Relaxed structures: amorphous As19Te52.6Se28.4

A learned potential made each cell by melting and quenching, and set its density. DFT then relaxed only the atoms.

A cell of the glass (As16Se23Te43), relaxed in r2SCAN-D3:
82
Lattice="14.003 0 0 0 14.003 0 0 0 14.003" pbc="T T T"
Se 11.993 1.158 0.021
Se 1.516 0.081 0.097
Te 8.418 3.714 0.242
Te 10.115 8.891 0.268
Se 5.107 10.535 0.292
As 0.197 2.093 0.445
Se 7.932 12.368 0.474
Te 13.988 7.386 0.958
As 5.617 12.799 1.074
Te 6.375 2.247 1.627
Te 12.359 11.132 1.798
Se 3.75 5.464 2.307
Se 9.292 4.005 2.646
Se 9.538 0.499 2.71
Te 13.515 5.312 2.663
Te 0.534 9.511 2.651
As 8.806 12.198 2.725
As 10.478 6.06 2.771
Te 6.347 7.456 2.855
Te 8.864 8.482 2.948
Te 2.333 13.154 2.928
Te 2.166 3.614 2.974
Te 4.007 1.301 3.449
Te 6.321 12.402 3.7
Te 4.851 9.692 4.06
Te 2.719 7.707 4.407
As 12.834 0.717 4.671
Te 10.265 0.981 5.118
Se 10.632 5.711 5.116
Se 6.407 4.731 5.374
Te 12.953 6.894 5.366
Te 3.046 11.87 5.415
Se 13.324 2.806 5.767
Te 11.666 10.963 5.829
Se 6.809 1.276 5.854
As 1.732 2.571 6.039
Te 1.677 9.568 6.228
As 7.305 6.722 6.371
Te 7.484 10.439 6.353
Te 13.361 12.964 6.652
Te 2.39 4.966 7.013
As 6.679 3.226 7.263
As 9.083 3.775 7.386
Te 5.53 13.599 7.356
Se 5.264 7.489 7.489
Te 9.565 11.96 7.554
Se 12.206 7.763 7.71
Se 1.527 1.215 8.024
Se 8.242 5.785 8.429
As 5.978 9.563 8.394
Te 11.223 0.834 8.551
Te 12.25 5.346 8.649
Te 3.942 1.16 8.921
Te 2.244 8.34 9.085
Se 9.469 2.556 9.442
Te 2.953 4.599 9.669
Se 7.962 9.024 9.692
Te 11.233 10.397 9.781
Te 1.013 10.684 9.792
Te 7.695 12.436 10.194
As 12.934 2.109 10.406
Te 10.574 6.024 10.745
Se 13.811 13.917 10.803
Te 7.268 1.096 10.895
Te 1.323 6.429 10.993
Se 5.654 6.855 11.188
Te 3.072 11.95 11.19
Te 10.079 12.131 11.64
As 1.877 0.708 11.746
As 6.935 8.777 11.883
Se 5.666 3.63 12.003
Te 12.286 8.902 12.057
As 11.104 2.294 12.161
Se 0.8 2.996 12.294
Se 5.3 0.169 12.479
Te 11.739 4.787 12.914
Se 8.539 7.345 13.019
Te 13.097 11.393 13.165
As 5.55 5.702 13.298
As 4.628 2.204 13.645
Te 2.665 10.685 13.69
Te 3.006 6.035 13.804

A cell of the glass (As14Se22Te41), relaxed in r2SCAN-D3:
77
Lattice="13.7288 0 0 0 13.7288 0 0 0 13.7288" pbc="T T T"
Te 8.933 8.07 0.024
Te 0.243 2.908 0.209
As 10.176 12.845 0.197
Te 4.641 9.202 0.369
As 2.247 8.117 0.689
As 6.079 5.168 1.134
Te 3.674 12.344 1.13
Se 10.717 1.333 1.2
Te 7.756 12.368 1.166
Se 11.549 11.433 1.611
Se 0.676 9.739 1.679
Te 1.105 13.059 1.969
Te 1.824 1.955 2.263
Te 12.086 7.154 2.366
Se 4.132 4.926 2.54
Te 7.8 1.708 2.721
Te 9.41 8.998 2.684
Te 10.319 5.226 3.283
Te 0.543 5.664 3.288
Se 5.51 1.586 3.928
Te 12.541 3.592 3.95
Te 3.48 8.213 4.016
Se 5.64 11.72 4.202
Te 3.267 10.966 4.301
As 5.385 3.934 4.404
Te 8.31 7.254 4.427
Te 11.724 13.684 4.519
Se 8.741 11.492 4.785
Te 9.709 1.887 5.039
Se 2.269 1.521 5.359
Se 12.204 10.145 5.505
Te 1.448 7.841 5.912
Te 3.208 3.837 5.958
As 10.726 11.912 6.201
Se 8.116 4.235 6.437
Te 6.924 11.252 6.57
Se 1.17 12.11 6.873
Se 11.266 5.264 7.211
Te 6.452 0.351 7.397
Se 6.227 8.105 7.407
Te 2.921 0.09 7.481
As 10.925 2.912 7.516
Te 8.835 8.057 7.527
Te 12.063 8.661 7.622
Te 5.248 5.741 7.776
Te 2.722 9.067 8.035
Te 13.713 5.039 8.088
As 13.351 2.449 8.15
As 8.522 3.065 8.439
Te 12.87 12.654 8.413
Se 8.678 11.308 8.725
As 8.815 13.662 8.776
Te 3.318 6.823 9.482
As 5.502 13.722 9.918
Te 12.747 10.508 10.049
Te 5.353 11.13 10.014
Se 8.559 4.676 10.213
As 10.945 4.69 10.533
Te 9.086 8.18 10.478
Se 11.379 7.134 10.599
Te 13.615 1.986 10.781
Se 2.637 3.513 10.809
Se 7.7 0.419 10.856
Te 5.259 3.663 10.992
Te 2.719 11.567 10.951
Te 11.079 0.962 11.079
Se 1.504 8.274 12.092
Se 13.589 11.963 12.32
Te 0.211 6.095 12.474
Se 3.501 13.428 12.534
Te 7.918 10.547 12.828
As 9.749 2.382 12.922
Te 5.108 6.678 12.937
As 2.174 4.438 13.004
Se 10.829 4.511 12.988
Te 5.908 2.851 13.509
As 12.778 10.14 13.612

A cell of the glass (As16Se23Te43), relaxed in r2SCAN-D3:
82
Lattice="14.003 0 0 0 14.003 0 0 0 14.003" pbc="T T T"
Te 12.88 8.387 0.234
Te 3.65 13.242 0.301
As 2.326 7.917 0.43
Te 11.142 11.2 0.604
Se 13.455 0.93 1.197
Se 7.293 11.419 1.248
As 5.018 3.475 1.545
Te 2.404 3.759 1.529
Te 7.807 6.379 1.57
Te 11.77 2.835 1.75
Te 0.407 6.548 1.668
Te 4.416 6.969 1.678
Se 1.713 9.904 1.658
Se 7.759 1.107 2.205
As 1.62 1.31 2.158
As 9.148 10.202 2.15
Te 10.413 6.114 2.409
Te 5.281 1.225 2.915
As 11.197 13.129 3.608
Se 13.196 11.772 3.677
As 2.929 12.058 3.883
Te 13.064 3.878 4.062
Se 9.405 11.558 4.113
As 3.962 7.765 4.204
As 8.81 1.174 4.384
Se 5.076 11.094 4.443
Te 0.898 1.657 4.644
Se 6.133 6.913 4.807
Te 9.93 7.454 4.835
Te 8.889 3.721 4.96
Se 2.264 6.305 5.136
Te 12.67 7.788 5.149
Se 3.037 13.945 5.303
Te 1.674 10.225 5.487
Se 6.833 0.423 5.627
As 13.901 12.313 5.919
Te 11.296 13.879 6.154
Te 3.132 4.115 6.331
Te 4.358 10.333 6.813
Te 13.743 3.982 7.008
Se 11.939 11.597 7.124
Te 7.24 3.417 7.276
Te 7.336 10.399 7.291
Te 5.954 7.271 7.364
Se 11.285 4.606 7.56
As 12.561 8.539 7.631
Te 7.62 13.173 7.711
Se 4.16 1.729 7.956
Se 7.935 5.774 7.987
Te 1.11 8.186 8.263
As 3.411 5.453 8.559
Te 11.47 6.604 9.088
Te 1.996 12.253 9.403
As 0.905 0.656 9.6
Te 4.958 3.561 9.576
Se 12.485 0.277 9.678
Te 1.317 4.134 9.676
Te 4.198 13.837 10.134
Te 6.935 10.171 10.271
Te 9.284 2.95 10.451
Te 4.533 8.843 10.494
Se 7.262 1.274 10.712
Te 10.679 10.193 10.748
Te 13.324 11.211 10.738
Te 0.413 8.675 10.914
Te 9.339 12.55 10.959
Se 12.396 3.625 11.058
Te 5.326 6.321 11.711
Se 7.801 6.681 11.676
Se 1.441 5.613 11.77
As 12.564 1.284 11.876
Se 0.949 0.968 12.025
Se 5.116 12.552 12.36
Te 11.506 6.374 12.89
As 13.482 4.633 13.012
As 7.085 1.423 13.123
Se 5.127 2.866 13.203
Te 9.234 3.002 13.25
Te 6.436 9.823 13.391
As 8.409 8.01 13.616
Te 10.058 13.45 13.622
Te 1.449 11.692 13.833

A cell of the glass (As16Se23Te43), relaxed in r2SCAN-D3:
82
Lattice="14.003 0 0 0 14.003 0 0 0 14.003" pbc="T T T"
As 1.542 10.383 0.083
Te 5.188 4.777 0.534
Te 10.672 2.191 0.711
Se 6.614 7.968 0.738
As 0.818 4.579 0.806
Te 0.295 13.725 0.803
Se 6.673 11.606 1.24
Se 0.9 8.564 1.569
As 3.151 7.766 1.835
Te 12.746 5.502 2.125
Te 8.469 1.52 2.164
Te 1.731 2.709 2.379
Se 10.045 9.345 2.459
As 6.686 9.552 2.534
Se 9.248 5.917 2.672
Se 3.641 0.148 3.184
As 3.702 4.315 3.185
Te 4.104 9.881 3.164
Te 13.013 13.494 3.225
As 7.423 4.581 3.383
Se 2.338 6.27 3.542
As 12.022 9.851 3.679
Te 12.092 3.709 4.119
Se 6.036 6.408 4.214
As 5.404 12.995 4.299
As 9.474 7.671 4.356
As 8.991 0.373 4.544
Te 0.797 11.827 4.489
Se 11.823 7.742 4.897
Te 8.598 11.784 4.94
Se 6.718 0.956 5
As 2.256 13.925 5.253
Se 0.243 3.817 5.478
Se 3.803 3.68 5.6
Te 11.175 11.457 5.712
Te 8.197 3.638 5.783
Te 1.903 9.066 6.203
Te 5.935 9.588 6.195
As 5.47 5.297 6.262
Se 4.085 12.826 6.332
Te 9.862 5.68 6.617
Te 11.884 1.622 7.103
Te 4.1 7.656 7.25
As 13.578 5.113 7.395
Te 9.42 1.071 8.068
Se 1.615 12.905 8.136
Te 5.312 1.887 8.155
Te 7.837 9.441 8.216
Te 2.088 4.916 8.281
Te 7.853 6.716 8.351
Te 0.329 9.159 8.424
Se 12.587 3.424 8.837
Te 12.515 12.368 9.172
Te 1.483 1.132 9.277
Te 9.867 12.644 9.552
Te 10.72 8.139 9.741
Te 6.622 0.174 9.922
Te 5.251 3.982 10
Te 5.004 12.006 10.114
Te 1.81 10.734 10.221
Se 9.631 4.347 10.432
Se 1.648 6.098 10.516
Te 13.437 0.259 11.028
Te 5.593 7.558 11.217
As 9.268 6.546 11.347
Se 12.664 8.679 11.345
Te 7.47 3.467 11.574
Te 13.42 5.519 11.618
Te 3.407 1.467 11.888
Se 1.911 8.944 12.214
Se 8.1 10.009 12.198
Te 10.303 0.535 12.35
Te 3.628 12.812 12.459
Se 4.05 6.103 12.625
Te 13.735 3.072 12.911
As 5.89 9.513 12.996
Se 8 13.643 12.999
Se 10.73 6.128 13.241
Te 13.22 11.502 13.556
Te 11.507 8.547 13.682
Te 5.43 2.084 13.91
As 8.724 11.562 13.978

A cell of the glass (As14Se22Te41), relaxed in r2SCAN-D3:
77
Lattice="13.7288 0 0 0 13.7288 0 0 0 13.7288" pbc="T T T"
As 10.408 1.97 0.12
Te 6.914 4.148 0.09
Te 5.196 10.408 0.883
Te 1.926 4.287 1.15
Te 13 5.055 1.16
Te 9.372 6.765 1.215
Se 3.69 0.549 1.509
Se 5.414 5.761 1.464
Se 9.235 10.347 1.51
As 8.849 12.716 1.498
Te 11.829 10.088 1.757
Te 7.541 2.099 1.936
Te 2.464 8.008 2.02
As 1.788 11.962 2.064
Te 12.162 2.998 2.928
Se 0.022 13.4 2.86
Te 7.226 6.776 2.997
Se 0.905 9.856 2.96
Te 9.607 4.057 3.469
Se 10.133 13.313 3.486
As 5.026 0.371 3.647
As 12.041 11.886 3.741
Se 1.729 6.405 3.931
Te 4.05 2.72 4.347
Te 6.966 10.817 4.265
Te 10.749 8.459 4.821
Te 3.283 12.693 5.002
Se 4.62 10.436 5.09
Te 5.029 6.232 5.7
Te 9.068 3.46 6.114
Te 2.477 7.471 6.131
Se 6.228 0.54 6.286
As 8.645 0.779 6.31
Te 13.08 8.538 6.423
As 5.602 2.876 6.459
Te 1.13 3.741 6.457
Te 12.589 5.255 6.465
Te 0.316 11.201 6.481
Te 8.615 11.348 6.494
Te 9.024 7.319 6.648
Te 0.041 1.197 6.836
As 7.377 9.294 7.654
Se 12.112 12.337 7.703
Te 6.004 5.947 8.272
As 3.967 2.458 8.364
Se 8.926 1.027 8.718
Te 3.517 9.44 8.714
As 3.652 4.904 8.924
As 12.117 6.068 8.997
Te 10.529 10.49 8.999
Se 10.673 4.175 9.33
As 0.684 1.281 9.39
Se 1.067 8.867 9.448
Te 2.124 12.807 9.526
Te 6.855 13.686 9.71
Se 8.07 9.683 9.877
Se 0.285 5.134 10.123
Se 5.549 2.101 10.164
Te 12.208 0.411 10.493
Te 4.881 8.278 10.796
As 1.528 7.022 10.95
Se 8.065 5.939 11.168
Te 4.256 4.936 11.527
Te 11.715 10.636 11.505
As 10.136 4.656 11.618
Se 8.9 2.608 11.959
Se 11.667 8.117 12.192
Te 2.478 13.264 12.192
Te 12.601 2.387 12.479
Te 2.516 3.004 12.505
Te 8.399 7.997 12.659
Te 3.346 9.564 12.745
Se 0.184 7.713 12.845
Te 6.529 12.083 12.901
Se 0.868 11.676 13.471
Se 10.414 13.337 13.502
Te 5.666 0.984 13.705

A cell of the glass (As16Se23Te43), relaxed in r2SCAN-D3:
82
Lattice="14.003 0 0 0 14.003 0 0 0 14.003" pbc="T T T"
Te 1.294 8.096 0.06
Se 9.399 7.9 0.239
Te 11.23 3.249 0.314
As 5.053 1.167 0.593
Te 3.586 3.41 0.563
Se 11.213 13.326 0.855
As 11.834 11.088 1.025
Te 1.1 11.679 0.978
Te 7.555 1.765 1.06
Te 1.15 0.458 1.295
As 5.483 8.629 1.525
Te 9.039 10.066 1.587
Te 12.742 5.03 1.911
Te 3.011 7.841 2.23
Se 5.232 10.946 2.256
Se 4.708 0.4 2.862
Te 6.439 5.297 3.004
Te 11.904 7.889 3.074
Te 10.794 13.851 3.441
As 6.93 1.053 3.569
Te 8.278 12.728 3.589
Te 3.85 4.814 3.821
Te 0.15 10.962 4.048
Se 1.043 3.098 4.061
Te 0.292 7.211 4.22
As 3.89 10.471 4.209
Se 9.573 6.724 4.514
Se 5.034 8.447 4.908
Te 11.36 10.053 5.034
As 2.642 1.689 5.346
Te 0.148 13.332 5.339
Te 7.384 5.576 5.624
Te 5.271 12.227 5.635
Se 4.52 3.224 5.734
Te 8.978 3.142 5.849
Te 13.162 3.335 5.785
Se 10.516 0.71 6.318
As 10.138 7.984 6.516
Te 13.105 6.015 6.631
As 9.103 12.948 7.048
Se 8.05 9.044 7.144
Se 1.962 8.524 7.161
As 4.384 8.691 7.255
Se 12.642 10.204 7.31
Se 6.991 0.104 7.424
Se 1.523 1.91 7.453
As 2.099 6.141 7.622
Te 3.419 12.081 7.74
As 13.039 12.525 7.696
Se 4.582 6.397 7.899
Te 7.578 2.464 8.156
Te 3.539 0.696 8.556
Te 11.64 4.437 8.694
Te 8.019 5.692 9.348
Se 0.653 11.634 9.328
Se 9.912 12.76 9.337
As 8.037 8.343 9.456
As 10.364 1.086 9.662
Se 12.782 0.881 9.773
Se 10.366 8.903 9.81
Te 13.633 3.365 10.245
Te 3.999 4.128 10.197
Te 1.37 6.176 10.249
Se 13.63 8.143 10.445
Te 6.178 11.042 10.373
As 11.484 7.171 11.044
Te 6.946 1.431 11.399
Te 0.401 13.107 11.464
Te 8.851 5.353 11.925
Te 4.649 6.356 11.857
Te 5.268 13.165 11.902
Te 2.81 2.421 12.054
Te 9.53 0.95 12.192
As 7.253 9.666 12.351
Te 2.446 11.418 12.457
Se 11.585 10.526 12.722
Se 5.014 9.078 13.21
Te 6.4 4.86 13.329
As 11.688 8.232 13.33
Te 13.581 1.963 13.486
Se 7.786 11.499 13.809
Te 0.627 5.434 13.859
